Relaxed structures from a DFT study of interstitial H in amorphous InGaZnO4 of low density (5.24 g/cm³)

They can include metastable forms and reference structures, such as a clean host or a free molecule. Learned potentials proposed many of the starting structures, and made any amorphous part.

A periodic cell (Ga24HIn24O96Zn24, charge +1), relaxed in r2SCAN:
169
Lattice="13.4954 0 0 0 13.4954 0 0 0 13.4954" pbc="T T T"
O 9.994 9.528 0.013
Zn 11.753 1.706 0.097
O 9.784 1.545 0.173
O 4.72 11.043 0.189
O 4.53 0.927 0.349
Ga 6.024 7.742 0.314
In 8.93 13.159 0.266
O 1.985 12.576 0.4
O 12.996 0.215 0.646
O 12.819 10.38 0.584
Zn 8.517 2.784 0.828
Ga 0.733 5.936 0.756
O 6.109 5.932 0.762
O 2.516 6.335 0.83
O 2.06 9.504 0.82
O 0.627 4.105 0.999
Ga 11.08 10.504 1.061
O 10.603 12.25 1.09
In 5.819 12.51 1.13
Zn 2.148 2.894 1.22
Zn 8.927 8.316 1.172
Zn 3.05 11.091 1.199
Zn 0.356 9.097 1.519
O 4.672 7.998 1.583
O 3.78 3.667 1.674
In 4.283 5.648 1.795
Zn 1.078 0.021 1.881
O 13.378 7.129 1.878
O 7.827 12.466 1.865
O 11.856 2.078 2.112
O 10.207 7.477 2.323
In 11.662 13.467 2.372
In 4.492 1.881 2.462
Zn 13.117 3.471 2.461
Zn 11.606 6.315 2.638
O 2.115 1.461 2.656
O 8.811 3.164 2.659
O 8.493 9.384 2.895
O 11.264 10.155 2.931
O 6.106 10.838 2.907
O 5.096 13.48 2.866
O 11.495 4.469 3.011
Zn 4.938 9.304 2.951
O 6.026 3.146 3.112
Ga 7.94 11.105 3.099
O 3.45 10.781 3.246
O 13.319 12.519 3.206
Ga 10.479 2.683 3.276
H 2.717 7.641 3.298
O 10.156 0.777 3.54
Ga 10.1 8.828 3.564
O 0.455 9.551 3.551
O 4.287 5.795 3.839
Ga 12.731 10.897 3.845
Zn 0.392 7.588 3.873
Ga 7.586 2.82 3.987
O 2.328 7.8 4.173
O 0.368 3.519 4.276
In 4.93 11.988 4.252
Zn 2.185 9.956 4.41
O 8.977 11.781 4.475
In 1.835 2.195 4.608
O 12.491 6.539 4.558
Ga 8.952 0.111 4.74
O 3.888 2.518 4.743
In 5.161 4.201 4.79
O 5.062 8.641 4.877
O 7.653 1.331 5.068
O 10.484 3.08 5.105
In 12.123 4.385 5.065
O 10.346 8.407 5.307
O 7.168 3.991 5.419
In 3.905 7.016 5.487
O 12.24 11.077 5.598
O 6.401 11.171 5.649
Zn 10.409 11.605 5.906
Ga 6.25 9.389 6.022
O 4.36 12.934 6.041
O 2.085 1.014 6.307
Zn 4.231 1.369 6.265
O 2.115 10.619 6.257
In 11.879 7.282 6.42
O 9.882 13.465 6.391
O 4.672 5.36 6.53
Zn 10.476 1.854 6.629
O 7.589 8.357 6.763
Ga 9.342 8.822 6.79
Zn 2.526 12.547 6.826
O 0.024 8.453 6.862
O 12.048 5.241 6.967
O 12.286 2.271 7.093
In 7.325 2.926 7.152
O 2.937 7.779 7.165
In 0.077 10.625 7.16
O 9.637 10.532 7.347
In 5.727 11.941 7.476
O 5.431 2.044 7.599
In 0.56 1.305 7.723
O 1.036 3.447 7.829
In 3.419 9.74 7.844
O 5.502 9.688 7.768
O 10.522 7.881 7.877
O 0.821 12.596 7.875
O 8.942 2.021 8.03
Ga 12.745 3.871 7.953
Ga 1.294 7.763 7.994
Zn 8.806 13.461 8.062
Ga 5.129 5.275 8.3
O 3.751 11.82 8.392
O 6.838 4.53 8.567
Zn 6.813 8.025 8.56
O 6.97 13.089 8.576
O 12.369 10.869 8.839
Zn 1.894 4.612 9.034
O 0.852 6.341 9.031
O 1.641 9.374 8.955
Ga 10.547 10.781 8.952
O 5.37 6.928 9.139
O 3.813 4.481 9.291
O 10 12.496 9.265
In 5.636 1.176 9.454
O 8.386 7.15 9.503
O 13.352 1.04 9.653
O 12.206 3.802 9.699
Ga 10.129 7.792 9.674
Ga 7.832 5.406 9.909
In 0.099 12.423 9.909
Zn 8.899 2.384 10.061
O 9.912 9.542 10.233
Ga 3.632 12.101 10.242
O 9.221 4.291 10.282
Zn 10.913 5.015 10.356
Ga 12.169 2.112 10.52
O 11.487 6.819 10.499
O 10.471 1.419 10.684
O 7.218 1.658 10.679
O 5.158 13.018 10.707
Ga 1.846 9.669 10.813
O 3.592 10.33 10.826
O 2.248 13.159 10.773
In 0.119 6.747 10.924
Ga 10.46 13.08 10.939
Ga 3.604 3.804 11.042
O 1.776 4.146 10.988
Zn 5.163 6.615 11.014
O 4.349 2.111 11.099
O 6.878 10.502 11.196
Zn 7.04 12.439 11.156
O 0.67 10.933 11.293
O 6.954 5.788 11.465
O 12.159 12.705 11.482
O 1.639 8.034 11.631
O 9.112 12.185 11.867
In 8.692 9.971 11.981
Zn 5.195 10.129 12.037
O 4.513 4.985 12.112
O 12.543 2.765 12.205
O 4.864 8.074 12.315
In 5.987 1.616 12.437
Ga 0.653 3.652 12.405
In 2.894 0.582 12.525
O 0.029 5.574 12.566
Ga 6.248 4.793 12.821
O 1.817 2.267 12.957
In 0.025 11.996 13.004
O 6.946 13.346 12.981
In 3.031 8.064 13.335
O 6.952 3.213 13.354
O 7.558 8.54 13.398

A periodic cell (Ga24HIn24O96Zn24, charge +1), relaxed in HSE06:
169
Lattice="13.4954 0 0 0 13.4954 0 0 0 13.4954" pbc="T T T"
O 9.988 9.523 0.021
Zn 11.753 1.72 0.093
O 9.781 1.542 0.186
O 4.726 11.074 0.199
O 4.528 0.944 0.328
Ga 6.019 7.728 0.321
In 8.939 13.164 0.285
O 1.959 12.562 0.418
O 12.978 0.205 0.64
O 12.804 10.38 0.561
Ga 0.748 5.922 0.745
Zn 8.518 2.803 0.821
O 6.081 5.917 0.761
O 2.528 6.329 0.833
O 2.075 9.486 0.835
O 0.632 4.102 0.997
Ga 11.074 10.5 1.065
O 10.592 12.239 1.12
In 5.832 12.517 1.137
Zn 2.156 2.893 1.226
Zn 8.92 8.303 1.176
Zn 3.055 11.083 1.2
Zn 0.354 9.11 1.503
O 4.681 7.994 1.594
O 3.782 3.667 1.694
In 4.279 5.644 1.813
Zn 1.059 0.018 1.893
O 13.384 7.12 1.853
O 7.829 12.452 1.858
O 11.859 2.08 2.11
O 10.183 7.451 2.337
In 11.656 13.475 2.365
In 4.502 1.888 2.458
Zn 13.127 3.465 2.466
Zn 11.611 6.318 2.617
O 2.1 1.463 2.67
O 8.814 3.169 2.66
O 5.08 13.485 2.847
O 8.494 9.384 2.898
O 11.266 10.119 2.924
O 6.107 10.848 2.909
O 11.508 4.474 3.001
Zn 4.954 9.301 2.967
O 6.021 3.145 3.125
Ga 7.938 11.101 3.099
O 13.288 12.51 3.2
Ga 10.484 2.689 3.271
H 2.73 7.653 3.298
O 3.458 10.782 3.265
O 10.168 0.784 3.537
O 0.45 9.553 3.541
Ga 10.089 8.807 3.566
O 4.275 5.784 3.847
Zn 0.402 7.58 3.839
Ga 12.715 10.886 3.837
Ga 7.587 2.823 3.984
O 2.332 7.799 4.166
In 4.927 12 4.238
O 0.376 3.517 4.285
Zn 2.173 9.96 4.407
O 8.972 11.786 4.468
In 1.845 2.203 4.613
O 12.499 6.554 4.557
Ga 8.958 0.113 4.722
O 3.884 2.533 4.759
In 5.162 4.204 4.793
O 5.083 8.605 4.877
O 7.656 1.323 5.029
In 12.137 4.404 5.042
O 10.519 3.09 5.092
O 10.336 8.386 5.308
O 7.16 3.98 5.423
In 3.9 7.014 5.487
O 12.232 11.074 5.588
O 6.368 11.165 5.634
Zn 10.397 11.609 5.906
Ga 6.233 9.39 6.028
O 4.337 12.94 6.019
O 2.064 1.029 6.309
Zn 4.237 1.377 6.275
O 2.078 10.626 6.259
In 11.883 7.279 6.417
O 9.881 13.471 6.376
O 4.694 5.381 6.523
Zn 10.475 1.861 6.614
O 7.585 8.387 6.783
Ga 9.349 8.807 6.794
Zn 2.504 12.557 6.821
O 12.068 5.238 6.943
O 13.487 8.464 6.918
O 12.279 2.25 7.118
O 2.908 7.794 7.139
In 7.316 2.954 7.169
In 0.049 10.639 7.154
O 9.664 10.51 7.345
In 5.688 11.94 7.446
O 5.435 2.071 7.608
In 0.555 1.311 7.73
O 5.455 9.711 7.74
O 1.016 3.447 7.841
In 3.389 9.755 7.819
Ga 12.727 3.862 7.943
O 10.517 7.849 7.874
O 0.797 12.602 7.874
O 8.931 2.04 8.016
Ga 1.29 7.774 8.012
Zn 8.796 13.469 8.04
Ga 5.131 5.288 8.296
O 3.731 11.826 8.387
O 6.941 13.121 8.459
O 6.843 4.551 8.576
Zn 6.841 7.988 8.559
O 12.356 10.887 8.834
Zn 1.875 4.612 9.048
O 1.667 9.369 8.975
Ga 10.537 10.784 8.958
O 0.862 6.366 9.071
O 5.38 6.934 9.141
O 3.805 4.505 9.269
O 9.954 12.482 9.279
In 5.682 1.161 9.435
O 8.408 7.136 9.515
O 13.366 1.033 9.658
O 12.181 3.79 9.683
Ga 10.143 7.788 9.675
Ga 7.841 5.402 9.93
In 0.085 12.424 9.9
Zn 8.914 2.381 10.061
O 9.917 9.535 10.237
Ga 3.654 12.116 10.238
O 9.222 4.29 10.313
Zn 10.923 5.005 10.394
Ga 12.178 2.108 10.512
O 11.491 6.821 10.521
O 10.487 1.409 10.68
O 7.254 1.597 10.678
O 5.202 13.002 10.663
Ga 1.859 9.693 10.824
O 2.291 13.174 10.801
In 0.112 6.788 10.943
O 3.596 10.357 10.851
Ga 10.45 13.075 10.939
Ga 3.638 3.791 11
O 1.807 4.083 10.981
Zn 5.168 6.62 11.018
O 4.422 2.127 11.05
O 6.897 10.505 11.245
Zn 7.047 12.441 11.22
O 0.687 10.968 11.286
O 6.957 5.792 11.475
O 12.149 12.687 11.467
O 1.616 8.072 11.658
O 9.124 12.185 11.9
In 8.705 9.964 11.991
O 4.522 4.974 12.083
Zn 5.194 10.131 12.052
O 12.557 2.767 12.193
O 4.851 8.072 12.331
In 5.99 1.616 12.418
Ga 0.679 3.629 12.395
O 0.08 5.567 12.543
In 2.876 0.553 12.569
Ga 6.238 4.791 12.816
O 1.813 2.24 12.978
In 0.005 11.999 12.998
O 6.953 13.373 13.014
O 6.954 3.212 13.329
In 3.03 8.054 13.346
O 7.555 8.509 13.399

A periodic cell (Ga24HIn24O96Zn24, net moment 1 μB), relaxed in r2SCAN:
169
Lattice="13.4954 0 0 0 13.4954 0 0 0 13.4954" pbc="T T T"
O 9.965 9.56 0.03
Zn 11.757 1.701 0.093
O 9.781 1.561 0.168
O 4.687 11.097 0.156
O 4.515 0.982 0.344
Ga 5.999 7.766 0.292
In 8.923 13.177 0.303
O 1.979 12.588 0.414
O 12.799 10.375 0.589
O 13.004 0.223 0.654
Ga 0.724 5.942 0.693
O 2.512 6.312 0.68
O 2 9.575 0.697
Zn 8.508 2.801 0.816
O 6.054 5.961 0.753
O 0.616 4.113 0.958
Ga 11.068 10.524 1.074
O 10.615 12.279 1.078
In 5.811 12.504 1.149
Zn 2.163 2.934 1.203
Zn 8.894 8.34 1.184
Zn 3.041 11.088 1.221
O 4.627 8.049 1.527
Zn 0.371 9.106 1.549
O 3.749 3.73 1.756
In 4.205 5.747 1.815
O 13.371 7.128 1.805
Zn 1.084 0.025 1.902
O 7.818 12.453 1.892
O 11.865 2.081 2.111
O 10.196 7.502 2.311
Zn 13.112 3.501 2.431
In 11.68 13.464 2.388
In 4.474 1.902 2.459
Zn 11.638 6.373 2.598
O 2.107 1.487 2.652
O 8.814 3.158 2.651
O 8.46 9.376 2.924
O 11.223 10.207 2.945
O 6.052 10.82 2.882
O 5.052 13.481 2.858
O 11.485 4.505 2.959
Zn 4.832 9.267 2.993
O 6.04 3.11 3.107
Ga 7.885 11.089 3.133
O 3.381 10.783 3.247
O 13.328 12.494 3.202
Ga 10.488 2.692 3.26
O 10.161 0.779 3.538
O 0.41 9.47 3.529
Ga 10.094 8.846 3.559
H 1.403 5.782 3.723
O 4.437 5.863 3.822
Zn 0.636 7.366 3.82
Ga 12.754 10.853 3.842
Ga 7.595 2.803 3.984
In 4.87 11.971 4.232
O 0.335 3.521 4.262
O 2.352 7.888 4.325
Zn 2.164 9.828 4.435
O 12.487 6.596 4.503
O 8.966 11.771 4.485
In 1.837 2.236 4.601
Ga 8.959 0.099 4.734
O 3.886 2.558 4.742
In 5.187 4.232 4.762
O 5.067 8.658 4.891
In 12.105 4.463 5.011
O 7.668 1.323 5.072
O 10.504 3.106 5.082
O 10.351 8.434 5.301
O 7.188 3.99 5.405
In 3.834 7.043 5.453
O 12.262 11.075 5.598
O 6.388 11.189 5.61
Zn 10.433 11.606 5.892
Ga 6.255 9.406 6.013
O 4.351 12.96 6.016
O 2.08 1.04 6.293
Zn 4.227 1.395 6.251
O 2.126 10.645 6.267
In 11.915 7.335 6.379
O 9.904 13.471 6.381
O 4.66 5.386 6.499
Zn 10.474 1.873 6.601
O 7.601 8.384 6.758
Ga 9.354 8.84 6.789
Zn 2.523 12.566 6.81
O 12.056 5.276 6.932
O 0.029 8.485 6.914
O 12.269 2.27 7.117
In 7.316 2.946 7.151
In 0.099 10.644 7.177
O 3.011 7.774 7.284
O 9.648 10.552 7.345
In 5.727 11.971 7.436
O 5.424 2.067 7.592
In 0.56 1.327 7.719
O 1.023 3.471 7.801
O 5.528 9.729 7.769
In 3.432 9.768 7.849
Ga 12.731 3.895 7.919
O 10.539 7.893 7.862
O 0.828 12.629 7.883
O 8.944 2.044 8.014
Ga 1.327 7.793 8.007
Zn 8.816 13.483 8.045
Ga 5.115 5.312 8.264
O 3.765 11.858 8.383
Zn 6.808 8.068 8.549
O 6.968 13.134 8.511
O 6.823 4.549 8.559
O 12.363 10.92 8.84
O 1.624 9.437 8.949
Zn 1.881 4.639 9.01
O 0.84 6.36 9.017
Ga 10.545 10.811 8.953
O 5.4 6.939 9.137
O 3.8 4.514 9.256
O 9.972 12.514 9.283
In 5.655 1.182 9.44
O 8.382 7.176 9.49
O 13.365 1.069 9.658
O 12.194 3.827 9.673
Ga 10.125 7.815 9.654
Ga 7.811 5.436 9.9
In 0.096 12.457 9.917
Zn 8.893 2.404 10.047
O 9.91 9.563 10.23
Ga 3.649 12.128 10.232
O 9.204 4.314 10.259
Zn 10.899 5.036 10.335
Ga 12.163 2.139 10.5
O 11.468 6.84 10.495
O 10.468 1.442 10.668
O 7.245 1.615 10.685
O 5.182 13.03 10.704
Ga 1.836 9.704 10.804
O 3.59 10.353 10.804
O 2.266 13.182 10.774
In 0.1 6.777 10.899
Ga 3.61 3.811 10.995
O 1.778 4.117 10.951
Zn 5.158 6.628 11.004
Ga 10.449 13.106 10.951
O 4.385 2.134 11.054
O 6.877 10.537 11.206
Zn 7.053 12.477 11.2
O 0.666 10.969 11.296
O 6.96 5.814 11.473
O 12.149 12.729 11.492
O 1.624 8.057 11.591
O 9.101 12.216 11.889
In 8.685 9.989 11.982
Zn 5.183 10.153 12.026
O 4.514 4.988 12.069
O 12.543 2.761 12.194
O 4.854 8.103 12.281
In 5.979 1.637 12.431
Ga 0.657 3.649 12.376
O 0.012 5.563 12.509
In 2.879 0.571 12.551
Ga 6.226 4.822 12.824
O 1.83 2.28 12.951
In 0.017 11.99 13.023
O 6.938 13.38 13.025
O 6.951 3.241 13.335
In 3.015 8.104 13.312
O 7.543 8.554 13.391

A periodic cell (Ga24HIn24O96Zn24, net moment 1 μB), relaxed in HSE06:
169
Lattice="13.4954 0 0 0 13.4954 0 0 0 13.4954" pbc="T T T"
O 9.963 9.559 0.034
Zn 11.753 1.721 0.087
O 9.774 1.56 0.18
O 4.692 11.12 0.171
O 4.51 0.993 0.32
Ga 6.003 7.749 0.294
In 8.928 13.182 0.308
O 1.948 12.574 0.439
O 12.981 0.219 0.644
O 12.787 10.38 0.567
Ga 0.741 5.933 0.693
O 6.041 5.943 0.747
O 2.526 6.31 0.696
O 2.021 9.553 0.712
Zn 8.504 2.82 0.81
O 0.622 4.112 0.966
Ga 11.063 10.524 1.077
O 10.601 12.272 1.101
Zn 2.167 2.935 1.208
Zn 8.899 8.329 1.185
Zn 3.043 11.08 1.226
In 5.827 12.505 1.153
O 4.648 8.038 1.535
Zn 0.368 9.12 1.531
O 3.767 3.719 1.736
In 4.215 5.732 1.82
O 13.382 7.12 1.799
Zn 1.057 0.028 1.914
O 7.824 12.438 1.875
O 11.86 2.089 2.107
O 10.188 7.484 2.323
In 4.485 1.906 2.447
Zn 13.118 3.495 2.441
In 11.662 13.481 2.374
Zn 11.642 6.368 2.593
O 2.095 1.491 2.662
O 8.811 3.172 2.651
O 5.042 13.486 2.836
O 8.47 9.379 2.921
O 11.228 10.181 2.94
O 6.062 10.832 2.887
O 11.495 4.504 2.961
Zn 4.86 9.266 2.998
O 6.028 3.114 3.12
Ga 7.892 11.088 3.128
O 13.289 12.514 3.204
Ga 10.486 2.704 3.255
O 3.4 10.777 3.265
O 10.163 0.792 3.531
O 0.417 9.511 3.506
Ga 10.091 8.831 3.561
H 1.546 5.761 3.685
O 4.375 5.83 3.827
Zn 0.594 7.414 3.81
Ga 12.742 10.866 3.836
Ga 7.59 2.814 3.98
In 4.871 11.985 4.218
O 0.351 3.525 4.272
O 2.311 7.867 4.371
Zn 2.169 9.815 4.433
O 12.492 6.588 4.517
O 8.956 11.782 4.478
In 1.844 2.236 4.604
Ga 8.96 0.108 4.718
O 3.881 2.569 4.757
In 5.178 4.235 4.767
O 5.09 8.612 4.882
O 7.668 1.325 5.037
In 12.12 4.464 5.002
O 10.53 3.112 5.074
O 10.347 8.413 5.302
O 7.173 3.986 5.407
In 3.82 7.042 5.453
O 12.255 11.08 5.59
O 6.351 11.179 5.601
Zn 10.421 11.613 5.892
Ga 6.233 9.403 6.016
O 4.33 12.962 5.998
O 2.057 1.049 6.293
Zn 4.235 1.397 6.257
O 2.093 10.645 6.274
In 11.915 7.32 6.385
O 9.896 13.479 6.366
O 4.678 5.41 6.491
Zn 10.472 1.877 6.591
O 7.597 8.414 6.773
Ga 9.36 8.824 6.788
Zn 2.501 12.569 6.805
O 12.066 5.264 6.918
O 13.492 8.486 6.963
O 12.264 2.252 7.132
In 7.308 2.976 7.162
In 0.075 10.65 7.168
O 2.991 7.786 7.279
O 9.674 10.53 7.34
In 5.689 11.965 7.414
O 5.436 2.081 7.595
In 0.554 1.329 7.724
O 5.483 9.746 7.744
O 1.005 3.466 7.822
In 3.403 9.778 7.836
Ga 12.715 3.881 7.917
O 10.53 7.863 7.86
O 0.805 12.632 7.883
O 8.928 2.059 8.002
Ga 1.321 7.802 8.026
Zn 8.803 13.487 8.026
Ga 5.115 5.331 8.258
O 3.747 11.861 8.381
O 6.944 13.146 8.42
Zn 6.832 8.04 8.545
O 6.826 4.57 8.56
O 12.352 10.929 8.833
Zn 1.862 4.641 9.027
O 1.639 9.433 8.972
Ga 10.537 10.81 8.957
O 0.846 6.382 9.059
O 5.408 6.947 9.138
O 3.792 4.543 9.234
O 9.937 12.501 9.288
In 5.7 1.171 9.421
O 8.401 7.163 9.5
O 13.369 1.058 9.659
O 12.169 3.812 9.663
Ga 10.136 7.811 9.656
Ga 7.819 5.433 9.913
In 0.077 12.452 9.904
Zn 8.906 2.398 10.048
O 9.912 9.556 10.232
Ga 3.664 12.145 10.232
O 9.203 4.311 10.282
Zn 10.906 5.027 10.368
Ga 12.171 2.132 10.496
O 11.471 6.841 10.516
O 10.482 1.432 10.667
O 7.283 1.546 10.682
O 5.216 13.023 10.663
Ga 1.846 9.726 10.82
O 3.59 10.381 10.829
O 2.305 13.2 10.807
O 1.809 4.063 10.948
In 0.095 6.814 10.923
Ga 10.44 13.1 10.945
O 4.472 2.168 10.998
Ga 3.644 3.807 10.955
Zn 5.165 6.638 11.006
Zn 7.063 12.485 11.234
O 6.894 10.545 11.252
O 0.682 11.006 11.292
O 6.961 5.813 11.476
O 12.138 12.71 11.475
O 1.602 8.091 11.62
O 9.113 12.216 11.91
O 4.52 4.988 12.044
In 8.696 9.985 11.99
Zn 5.182 10.161 12.041
O 12.556 2.768 12.183
O 4.847 8.103 12.296
In 5.981 1.63 12.408
Ga 0.681 3.631 12.369
O 0.063 5.56 12.496
In 2.853 0.54 12.602
Ga 6.218 4.814 12.813
O 1.82 2.254 12.971
In 13.489 11.999 13.015
O 6.942 13.399 13.048
O 6.95 3.234 13.305
In 3.022 8.091 13.325
O 7.55 8.521 13.388

A periodic cell (Ga24HIn24O96Zn24, charge -1), relaxed in r2SCAN:
169
Lattice="13.4954 0 0 0 13.4954 0 0 0 13.4954" pbc="T T T"
O 9.742 1.572 0.116
Zn 11.726 1.733 0.062
O 9.948 9.617 0.072
O 4.663 11.093 0.176
O 4.514 0.951 0.339
Ga 6 7.751 0.305
In 8.914 13.178 0.295
O 1.96 12.576 0.463
O 13.009 0.269 0.636
O 2.526 6.269 0.617
O 12.807 10.373 0.621
Ga 0.732 5.907 0.706
O 1.986 9.551 0.705
Zn 8.485 2.803 0.803
O 6.033 5.945 0.751
O 0.561 4.067 0.922
O 10.644 12.333 1.037
Ga 11.082 10.571 1.101
Zn 2.158 2.991 1.201
Zn 8.916 8.363 1.227
In 5.807 12.487 1.16
Zn 3.017 11.056 1.262
O 4.621 8.042 1.531
O 3.81 3.711 1.661
Zn 0.381 9.093 1.652
In 4.175 5.737 1.824
O 13.407 7.122 1.794
Zn 1.064 0.075 1.915
O 7.825 12.438 1.888
O 11.788 2.154 2.04
O 10.298 7.587 2.318
In 11.65 0.058 2.366
In 4.456 1.887 2.444
Zn 13.105 3.521 2.465
O 2.139 1.524 2.635
O 8.776 3.204 2.631
Zn 11.717 6.427 2.673
O 6.055 10.812 2.881
O 5.038 13.467 2.866
O 11.465 4.537 2.983
Zn 4.832 9.255 3
O 8.482 9.385 2.975
O 11.206 10.35 2.986
O 6.011 3.086 3.133
Ga 10.459 2.761 3.244
H 1.469 5.202 3.208
Ga 7.882 11.096 3.154
O 3.38 10.726 3.275
O 13.298 12.682 3.258
O 10.115 0.836 3.515
O 0.437 9.699 3.495
Ga 10.156 8.922 3.568
Zn 0.949 6.636 3.699
O 4.491 5.903 3.815
Ga 12.774 11.006 3.858
Ga 7.587 2.832 3.987
In 4.839 11.945 4.232
O 0.062 3.156 4.337
O 2.218 7.808 4.439
O 12.614 6.496 4.541
Zn 2.105 9.732 4.452
O 8.944 11.808 4.503
In 1.811 2.241 4.597
Ga 8.951 0.137 4.737
O 3.847 2.589 4.756
In 5.167 4.246 4.76
O 5.067 8.654 4.902
In 12.058 4.438 5.047
O 7.662 1.363 5.096
O 10.409 3.135 5.087
O 10.416 8.439 5.294
O 7.174 4.025 5.4
In 3.809 7.055 5.456
O 6.381 11.184 5.598
O 12.268 11.166 5.622
Zn 10.426 11.634 5.898
Ga 6.267 9.401 6.011
O 4.354 12.968 6.01
Zn 4.203 1.404 6.249
O 2.082 1.037 6.299
In 11.991 7.335 6.341
O 2.139 10.646 6.284
O 9.896 0.001 6.381
O 4.649 5.398 6.497
Zn 10.445 1.901 6.599
O 7.632 8.393 6.745
Ga 9.398 8.826 6.775
Zn 2.525 12.567 6.811
O 12.006 5.276 6.963
O 0.023 8.523 6.988
In 7.309 2.947 7.126
O 12.218 2.268 7.182
In 0.103 10.667 7.18
O 3.04 7.782 7.329
O 9.668 10.543 7.339
In 5.731 11.979 7.42
O 5.421 2.067 7.578
In 0.539 1.33 7.697
O 1.004 3.481 7.771
O 10.577 7.879 7.846
O 5.55 9.734 7.77
Ga 12.714 3.906 7.931
In 3.446 9.784 7.852
O 0.835 12.639 7.896
Zn 8.82 0.003 8.049
O 8.925 2.056 8.022
Ga 1.348 7.82 8.031
Ga 5.116 5.32 8.257
O 3.784 11.872 8.392
Zn 6.832 8.069 8.533
O 6.973 13.14 8.492
O 6.821 4.544 8.557
O 12.37 10.936 8.856
Zn 1.871 4.64 8.986
O 0.849 6.37 9.016
O 1.647 9.464 8.972
Ga 10.554 10.81 8.953
O 5.43 6.939 9.136
O 3.79 4.522 9.231
O 9.965 12.51 9.278
In 5.676 1.19 9.428
O 8.398 7.17 9.478
Ga 10.143 7.812 9.632
O 13.389 1.077 9.657
O 12.205 3.845 9.691
Ga 7.808 5.437 9.899
In 0.109 12.466 9.931
Zn 8.891 2.408 10.053
O 9.912 9.558 10.228
Ga 3.67 12.14 10.242
O 9.204 4.316 10.266
Zn 10.899 5.042 10.347
Ga 12.168 2.14 10.477
O 11.473 6.845 10.505
O 10.475 1.441 10.641
O 7.268 1.575 10.69
O 5.206 13.039 10.701
Ga 1.847 9.724 10.824
O 3.603 10.37 10.823
O 2.283 13.185 10.794
O 1.773 4.09 10.917
In 0.111 6.777 10.902
Ga 10.45 13.108 10.945
O 4.425 2.156 11.015
Ga 3.607 3.808 10.969
Zn 5.168 6.642 11.002
O 6.88 10.533 11.236
Zn 7.067 12.478 11.199
O 0.675 10.988 11.322
O 6.964 5.81 11.478
O 12.146 12.73 11.493
O 1.635 8.064 11.579
O 9.098 12.219 11.877
O 4.507 4.998 12.031
In 8.693 9.986 11.995
Zn 5.181 10.155 12.054
O 12.547 2.754 12.168
O 4.862 8.104 12.291
In 5.965 1.615 12.419
Ga 0.66 3.637 12.359
O 0.034 5.552 12.497
In 2.847 0.541 12.601
Ga 6.199 4.814 12.817
O 1.869 2.299 12.939
O 6.929 13.365 13.034
In 13.491 11.994 13.052
O 6.925 3.229 13.318
In 3.006 8.094 13.312
O 7.559 8.532 13.428
